Relaxed surfaces of AgSi2SbAs2 (Cmc21)

Miller indices refer to the conventional cell with roughly a = 12.0 Å, b = 7.0 Å, c = 6.6 Å. A slab's termination, or an adsorbate's site, needn't be the most stable one. Unless it was free, the lattice is the bulk crystal's, which may come from another functional.

A (110) slab (4 Ag, 8 As, 4 Sb and 8 Si atoms), relaxed in r2SCAN+rVV10 with the first 8 atoms held:
24
Lattice="6.6262 0 0 0 7.101 0 0 0 24.6577" pbc="T T F"
Ag 3.222 6.233 11.163
Sb 5.908 6.223 11.182
Si 0.021 1.547 11.275
As 2.445 1.567 11.366
As 5.758 2.477 13.292
Si 3.334 2.497 13.383
Sb 2.595 4.923 13.476
Ag 6.535 4.912 13.495
As 5.578 5.71 7.201
Sb 2.681 1.303 7.337
Ag 0.102 0.795 7.912
Si 3.738 6.38 8.446
Si 6.55 4.882 9.119
As 2.285 4.738 9.209
Si 3.276 2.628 9.405
As 5.721 2.66 9.395
As 2.408 1.384 15.262
Si 6.589 1.416 15.252
As 5.598 6.407 15.448
Si 3.237 6.263 15.539
Si 0.424 4.765 16.212
Ag 3.416 3.249 16.746
Sb 5.994 2.741 17.32
As 2.265 5.435 17.457

A (310) slab (12 Ag, 24 As, 12 Sb and 24 Si atoms), relaxed in r2SCAN+rVV10 with the first 24 atoms held:
72
Lattice="12.1848 0 0 0 13.2525 0 0 0 22.9278" pbc="T T F"
Sb 10.534 0.719 10.795
As 6.235 0.868 10.75
Si 6.207 3.293 10.839
Ag 10.553 3.404 10.784
Sb 10.534 7.345 10.795
As 6.235 7.494 10.75
Si 6.207 9.919 10.839
Ag 10.553 10.031 10.784
As 2.335 0.868 11.025
Si 2.244 3.293 11.006
As 2.335 7.494 11.025
Si 2.244 9.919 11.006
As 4.275 4.181 11.903
Si 4.366 6.606 11.921
As 4.275 10.807 11.903
Si 4.366 13.232 11.921
Ag 8.242 0.091 12.144
Sb 8.261 4.032 12.132
Si 0.403 6.606 12.089
Ag 8.242 6.717 12.144
Sb 8.261 10.658 12.132
Si 0.403 13.232 12.089
As 0.375 4.181 12.178
As 0.375 10.807 12.178
Sb 4.422 13.093 7.03
As 10.195 11.128 7.074
As 12.046 1.043 7.227
Si 8.026 3.409 7.154
Sb 4.257 7.61 7.191
As 8.239 0.946 7.345
As 12.032 7.737 7.292
Ag 4.452 10.283 7.507
As 8.323 7.694 7.561
Ag 4.07 2.444 7.971
As 9.955 4.272 8.342
Si 10.283 6.611 8.33
Si 10.236 13.241 8.262
Si 11.656 9.797 8.437
Ag 2.07 0.344 8.453
Si 11.866 2.969 8.461
Si 6.265 6.684 8.494
Ag 1.972 6.861 8.529
Si 6.456 13.223 8.543
Sb 1.972 4.1 8.601
As 6.157 4.147 8.564
Sb 1.934 10.758 8.568
Si 8.936 9.836 8.662
As 6.733 10.801 8.698
Si 10.25 6.515 14.032
As 12.058 0.883 14.219
Si 9.875 13.147 14.196
Sb 4.671 0.876 14.302
Sb 4.486 7.415 14.332
As 0.243 7.505 14.331
Si 0.114 3.304 14.372
Si 6.75 6.199 14.43
Si 0.269 10.053 14.425
Ag 4.621 10.176 14.428
Ag 4.395 3.664 14.472
Si 7.024 13.033 14.496
Si 8.386 3.282 14.643
Si 8.384 9.94 14.571
Ag 2.422 5.707 14.954
As 8.51 7.633 15.194
As 10.397 4.461 15.277
As 10.385 11.024 15.318
Ag 2.177 0.382 15.379
Sb 2.296 10.925 15.717
As 6.706 11.044 15.737
As 8.564 1.156 15.755
As 6.613 4.325 15.75
Sb 2.029 3.179 16.03

A (010) slab (6 Ag, 12 As, 6 Sb and 12 Si atoms), relaxed in r2SCAN+rVV10 with the first 12 atoms held:
36
Lattice="6.6262 0 0 0 12.3562 0 0 0 22.7672" pbc="T T F"
Si 0.021 4.022 10.701
Si 0.021 8.335 10.701
As 2.445 3.959 10.77
As 2.445 8.397 10.77
Sb 2.595 0 10.952
Ag 6.535 0 10.974
Ag 3.222 6.178 11.794
Sb 5.908 6.178 11.816
As 5.758 2.219 11.997
As 5.758 10.137 11.997
Si 3.334 2.157 12.066
Si 3.334 10.2 12.066
As 2.555 2.291 7.036
As 2.555 10.065 7.036
Sb 2.914 6.178 7.217
Si 0.469 2.044 7.864
Ag 0.327 6.178 7.939
Si 0.469 10.312 7.864
Sb 5.697 0 8.118
Ag 2.945 0 8.266
As 5.796 3.932 8.496
Si 3.305 3.985 8.525
Si 3.305 8.371 8.525
As 5.796 8.425 8.496
Si 6.618 2.193 14.242
Si 6.618 10.163 14.242
As 2.483 2.247 14.271
As 2.483 10.11 14.271
Ag 6.258 6.178 14.501
Sb 2.384 6.178 14.649
Ag 3.64 0 14.828
Si 3.782 4.134 14.903
Si 3.782 8.222 14.903
Sb 6.227 0 15.55
As 5.869 3.887 15.732
As 5.869 8.469 15.732
